Relaxed surfaces of Sc2AgZn (Fm-3m)

Miller indices refer to the conventional cell with roughly a = 6.7 Å. A slab's termination, or an adsorbate's site, needn't be the most stable one. Unless it was free, the lattice is the bulk crystal's, which may come from another functional.

A (110) slab (7 Ag, 14 Sc and 7 Zn atoms), relaxed in r2SCAN:
28
Lattice="4.7781 0 0 0 6.7573 0 0 0 29.2343" pbc="T T F"
Sc 2.389 1.703 7.427
Sc 2.389 5.054 7.427
Zn 0 3.379 7.535
Ag 0 0 7.641
Zn 2.389 0 9.751
Ag 2.389 3.379 9.785
Sc 0 1.693 9.863
Sc 0 5.065 9.863
Sc 2.389 1.686 12.214
Sc 2.389 5.071 12.214
Ag 0 0 12.26
Zn 0 3.379 12.254
Zn 2.389 0 14.617
Sc 0 1.692 14.617
Ag 2.389 3.379 14.617
Sc 0 5.066 14.617
Ag 0 0 16.974
Sc 2.389 1.686 17.021
Zn 0 3.379 16.98
Sc 2.389 5.071 17.021
Sc 0 1.693 19.372
Ag 2.389 3.379 19.45
Sc 0 5.065 19.372
Zn 2.389 0 19.483
Ag 0 0 21.594
Zn 0 3.379 21.7
Sc 2.389 1.703 21.807
Sc 2.389 5.054 21.807

A (111) slab (8 Ag, 16 Sc and 8 Zn atoms), relaxed in r2SCAN:
32
Lattice="4.7781 0 0 0 8.2759 0 0 0 30.5053" pbc="T T F"
Ag 0 8.216 7.796
Sc 2.389 6.638 8.405
Sc 0 2.765 8.53
Zn 2.389 1.207 9.094
Zn 0 5.473 9.452
Sc 2.389 3.967 10.327
Sc 0 8.262 10.419
Ag 2.389 6.744 11.21
Ag 0 2.775 11.512
Sc 2.389 1.285 12.261
Sc 0 5.512 12.376
Zn 2.389 4.022 13.197
Zn 0 0.041 13.399
Sc 2.389 6.837 14.223
Sc 0 2.775 14.339
Ag 2.389 1.284 15.12
Ag 0 5.613 15.385
Sc 2.389 4.121 16.167
Sc 0 0.06 16.283
Zn 2.389 6.856 17.106
Zn 0 2.875 17.308
Sc 2.389 1.385 18.13
Sc 0 5.612 18.244
Ag 2.389 4.122 18.993
Ag 0 0.152 19.295
Sc 2.389 6.91 20.086
Sc 0 2.93 20.178
Zn 2.389 1.424 21.053
Zn 0 5.69 21.412
Sc 2.389 4.132 21.975
Sc 0 0.259 22.1
Ag 2.389 6.957 22.71

A (331) slab (14 Ag, 28 Sc and 14 Zn atoms), relaxed in r2SCAN:
56
Lattice="9.5562 0 0 2.3891 10.4137 0 0 0 25.7516" pbc="T T F"
Ag 11.877 10.176 7.751
Sc 4.872 8.805 8.002
Sc 9.328 8.796 7.962
Zn 2.315 7.298 8.217
Zn 7.093 7.079 8.405
Sc 4.654 5.53 8.543
Sc 9.563 5.549 8.623
Ag 2.361 3.778 9.184
Ag 7.096 4.028 9.157
Sc 4.815 2.127 9.349
Sc 9.436 2.225 9.29
Zn 2.323 0.709 9.623
Zn 7.157 0.5 9.789
Sc 7.086 9.397 10.183
Sc 2.428 9.334 10.258
Ag 4.793 7.523 10.595
Ag 9.534 7.756 10.566
Sc 2.341 6.028 10.887
Sc 7.195 6.035 11.045
Zn 4.747 4.442 11.186
Zn 9.57 4.305 11.27
Sc 2.426 2.699 11.721
Sc 7.116 2.748 11.702
Ag 9.532 1.231 11.968
Ag 4.8 1.054 12.183
Sc 4.757 9.883 12.462
Sc 9.578 9.887 12.52
Zn 2.396 8.129 12.902
Zn 7.16 8.313 12.85
Sc 9.534 6.556 13.232
Sc 4.799 6.559 13.289
Ag 2.367 4.975 13.569
Ag 7.192 4.798 13.783
Sc 4.741 3.33 14.03
Sc 9.608 3.281 14.049
Zn 7.153 1.724 14.482
Zn 2.42 1.587 14.566
Sc 11.917 10.408 14.707
Sc 4.826 0.001 14.865
Ag 9.578 8.686 15.185
Ag 4.763 8.919 15.156
Sc 7.129 7.108 15.493
Sc 2.471 7.046 15.569
Zn 9.566 5.529 15.963
Zn 4.844 5.32 16.129
Sc 2.352 3.902 16.402
Sc 7.287 3.804 16.462
Ag 9.627 2.001 16.595
Ag 4.806 2.251 16.568
Sc 7.161 0.48 17.129
Sc 2.513 0.499 17.209
Zn 2.463 9.364 17.347
Zn 7.242 9.145 17.534
Sc 4.684 7.638 17.749
Sc 9.785 7.646 17.79
Ag 7.235 6.266 18

A (100) slab (5 Ag, 10 Sc and 5 Zn atoms), relaxed in r2SCAN with the first 8 atoms held:
20
Lattice="4.7781 0 0 0 4.7781 0 0 0 30.1039" pbc="T T F"
Ag 0 0 12.518
Zn 2.389 2.389 12.518
Sc 2.389 0 14.207
Sc 0 2.389 14.207
Zn 0 0 15.897
Ag 2.389 2.389 15.897
Sc 2.389 0 17.586
Sc 0 2.389 17.586
Sc 2.389 0 7.557
Sc 0 2.389 7.557
Zn 0 0 9.077
Ag 2.389 2.389 9.089
Sc 2.389 0 10.832
Sc 0 2.389 10.832
Ag 0 0 19.247
Zn 2.389 2.389 19.245
Sc 2.389 0 20.995
Sc 0 2.389 20.995
Zn 0 0 22.618
Ag 2.389 2.389 22.596
